Relaxed structures from a DFT study of HCOOH adsorbed on bare Ge(100), with buckled dimers (p(2×2))

They can include metastable forms and reference structures, such as a clean host or a free molecule. Learned potentials proposed many of the starting structures, and made any amorphous part.

A slab (1 C, 56 Ge, 18 H and 2 O atoms), relaxed in r2SCAN+rVV10 with the first 32 atoms held:
77
Lattice="11.3135 0 0 0 11.3135 0 0 0 27" pbc="T T F"
H 3.683 0.842 5.007
H 9.322 0.855 5
H 4.815 1.974 5.007
H 10.459 1.992 5
H 0.855 3.665 5
H 6.498 3.683 5.007
H 1.992 4.802 5
H 7.63 4.815 5.007
H 3.665 6.511 5
H 9.34 6.498 5.007
H 4.802 7.649 5
H 10.472 7.63 5.007
H 0.842 9.34 5.007
H 6.511 9.322 5
H 1.974 10.472 5.007
H 7.649 10.459 5
Ge 2.828 0 5.938
Ge 8.485 0 5.938
Ge 0 2.828 5.938
Ge 5.657 2.828 5.938
Ge 2.828 5.657 5.938
Ge 8.485 5.657 5.938
Ge 0 8.485 5.938
Ge 5.657 8.485 5.938
Ge 1.414 1.414 7.353
Ge 7.071 1.414 7.353
Ge 4.243 4.243 7.353
Ge 9.899 4.243 7.353
Ge 1.414 7.071 7.353
Ge 7.071 7.071 7.353
Ge 4.243 9.899 7.353
Ge 9.899 9.899 7.353
Ge 11.303 0.01 8.76
Ge 8.529 2.785 8.761
Ge 2.785 2.872 8.76
Ge 0.007 5.646 8.757
Ge 5.649 5.665 8.762
Ge 2.87 8.443 8.76
Ge 8.441 8.528 8.761
Ge 5.668 11.306 8.757
Ge 4.226 1.434 10.077
Ge 7.093 4.22 10.086
Ge 9.879 7.088 10.078
Ge 1.434 9.879 10.08
Ge 9.919 1.395 10.265
Ge 1.39 4.264 10.26
Ge 4.263 7.051 10.261
Ge 7.05 9.924 10.261
Ge 2.818 0.022 11.451
Ge 5.651 2.831 11.472
Ge 8.481 5.662 11.471
Ge 11.291 8.495 11.453
Ge 8.481 0.002 11.723
Ge 11.312 2.833 11.723
Ge 2.822 5.661 11.717
Ge 5.653 8.492 11.717
Ge 1.574 1.436 13.028
Ge 1.417 7.222 13.035
Ge 9.878 9.741 13.03
Ge 4.094 9.899 13.034
Ge 7.102 1.572 13.064
Ge 4.203 4.097 13.064
Ge 9.743 4.215 13.063
Ge 7.217 7.11 13.064
Ge 4.954 0.72 13.842
Ge 6.346 4.968 13.848
Ge 10.596 6.362 13.842
Ge 0.62 10.695 13.986
Ge 2.385 8.932 14.578
Ge 3.247 2.388 14.659
Ge 8.04 3.276 14.671
Ge 8.926 8.066 14.66
O 11.285 0.038 15.839
H 1.633 9.689 16.505
C 0.315 11.016 16.977
O 1.196 10.134 17.311
H 11.155 0.185 17.836

A slab (1 C, 56 Ge, 18 H and 2 O atoms), relaxed in r2SCAN+rVV10 with the first 32 atoms held:
77
Lattice="11.3135 0 0 0 11.3135 0 0 0 27" pbc="T T F"
H 3.683 0.842 5.007
H 9.322 0.855 5
H 4.815 1.974 5.007
H 10.459 1.992 5
H 0.855 3.665 5
H 6.498 3.683 5.007
H 1.992 4.802 5
H 7.63 4.815 5.007
H 3.665 6.511 5
H 9.34 6.498 5.007
H 4.802 7.649 5
H 10.472 7.63 5.007
H 0.842 9.34 5.007
H 6.511 9.322 5
H 1.974 10.472 5.007
H 7.649 10.459 5
Ge 2.828 0 5.938
Ge 8.485 0 5.938
Ge 0 2.828 5.938
Ge 5.657 2.828 5.938
Ge 2.828 5.657 5.938
Ge 8.485 5.657 5.938
Ge 0 8.485 5.938
Ge 5.657 8.485 5.938
Ge 1.414 1.414 7.353
Ge 7.071 1.414 7.353
Ge 4.243 4.243 7.353
Ge 9.899 4.243 7.353
Ge 1.414 7.071 7.353
Ge 7.071 7.071 7.353
Ge 4.243 9.899 7.353
Ge 9.899 9.899 7.353
Ge 11.306 0.008 8.762
Ge 8.527 2.786 8.76
Ge 2.785 2.872 8.76
Ge 0.012 5.649 8.757
Ge 5.647 5.667 8.76
Ge 2.872 8.441 8.761
Ge 8.442 8.529 8.761
Ge 5.664 11.302 8.757
Ge 4.223 1.431 10.077
Ge 7.091 4.222 10.08
Ge 9.884 7.091 10.076
Ge 1.437 9.877 10.086
Ge 9.919 1.394 10.261
Ge 1.393 4.267 10.261
Ge 4.262 7.051 10.265
Ge 7.046 9.921 10.261
Ge 8.476 5.679 11.45
Ge 2.825 0.006 11.472
Ge 5.635 2.839 11.453
Ge 11.308 8.489 11.471
Ge 8.479 0.005 11.718
Ge 11.31 2.834 11.716
Ge 2.825 5.658 11.723
Ge 5.654 8.49 11.722
Ge 7.072 1.564 13.036
Ge 4.22 4.084 13.031
Ge 9.75 4.241 13.033
Ge 7.23 7.093 13.025
Ge 1.56 1.453 13.064
Ge 1.444 7.229 13.064
Ge 9.86 9.753 13.064
Ge 4.085 9.87 13.065
Ge 4.938 0.703 13.845
Ge 10.61 6.376 13.841
Ge 0.689 10.624 13.849
Ge 6.278 5.039 13.984
Ge 8.041 3.276 14.578
Ge 3.268 2.409 14.66
Ge 8.903 8.043 14.657
Ge 2.381 8.932 14.672
O 5.639 5.709 15.835
H 7.315 4.063 16.505
C 6.002 5.396 16.973
O 6.891 4.522 17.31
H 5.541 5.894 17.83

A slab (1 C, 56 Ge, 18 H and 2 O atoms), relaxed in r2SCAN+rVV10 with the first 32 atoms held:
77
Lattice="11.3135 0 0 0 11.3135 0 0 0 27" pbc="T T F"
H 3.683 0.842 5.007
H 9.322 0.855 5
H 4.815 1.974 5.007
H 10.459 1.992 5
H 0.855 3.665 5
H 6.498 3.683 5.007
H 1.992 4.802 5
H 7.63 4.815 5.007
H 3.665 6.511 5
H 9.34 6.498 5.007
H 4.802 7.649 5
H 10.472 7.63 5.007
H 0.842 9.34 5.007
H 6.511 9.322 5
H 1.974 10.472 5.007
H 7.649 10.459 5
Ge 2.828 0 5.938
Ge 8.485 0 5.938
Ge 0 2.828 5.938
Ge 5.657 2.828 5.938
Ge 2.828 5.657 5.938
Ge 8.485 5.657 5.938
Ge 0 8.485 5.938
Ge 5.657 8.485 5.938
Ge 1.414 1.414 7.353
Ge 7.071 1.414 7.353
Ge 4.243 4.243 7.353
Ge 9.899 4.243 7.353
Ge 1.414 7.071 7.353
Ge 7.071 7.071 7.353
Ge 4.243 9.899 7.353
Ge 9.899 9.899 7.353
Ge 11.303 0.015 8.757
Ge 8.528 2.785 8.764
Ge 2.785 2.871 8.758
Ge 0.008 5.648 8.76
Ge 5.65 5.662 8.759
Ge 2.873 8.441 8.762
Ge 8.439 8.53 8.757
Ge 5.666 11.303 8.762
Ge 4.215 1.43 10.081
Ge 7.086 4.217 10.087
Ge 9.862 7.083 10.073
Ge 1.423 9.877 10.073
Ge 9.923 1.393 10.267
Ge 1.396 4.261 10.26
Ge 4.275 7.052 10.262
Ge 7.054 9.921 10.264
Ge 11.303 8.481 11.439
Ge 5.65 2.816 11.474
Ge 8.489 5.636 11.466
Ge 2.825 11.3 11.462
Ge 0.002 2.834 11.723
Ge 2.844 5.652 11.71
Ge 5.686 8.469 11.728
Ge 8.497 11.303 11.727
Ge 9.763 4.249 13.037
Ge 1.434 7.239 12.978
Ge 4.13 9.89 13.044
Ge 1.577 1.45 13.054
Ge 7.131 1.578 13.068
Ge 4.228 4.099 13.066
Ge 7.264 7.099 13.077
Ge 9.866 9.713 13.062
Ge 6.381 4.96 13.837
Ge 0.681 10.63 13.812
Ge 4.993 0.716 13.864
Ge 10.723 6.297 14.023
Ge 2.376 8.956 14.566
Ge 3.273 2.395 14.666
Ge 8.083 3.288 14.66
Ge 8.951 8.037 14.728
O 0.032 5.449 15.835
H 2.013 6.934 15.763
O 2.127 6.148 16.369
C 1.095 5.369 16.451
H 1.242 4.562 17.174

The free adsorbate (1 C, 2 H and 2 O atoms), relaxed in r2SCAN+rVV10:
5
pbc="F F F"
O -0.356 0.339 0.846
C 0.28 -0.277 -0.173
O 1.121 -1.101 0.005
H -0.985 0.979 0.492
H -0.06 0.06 -1.17
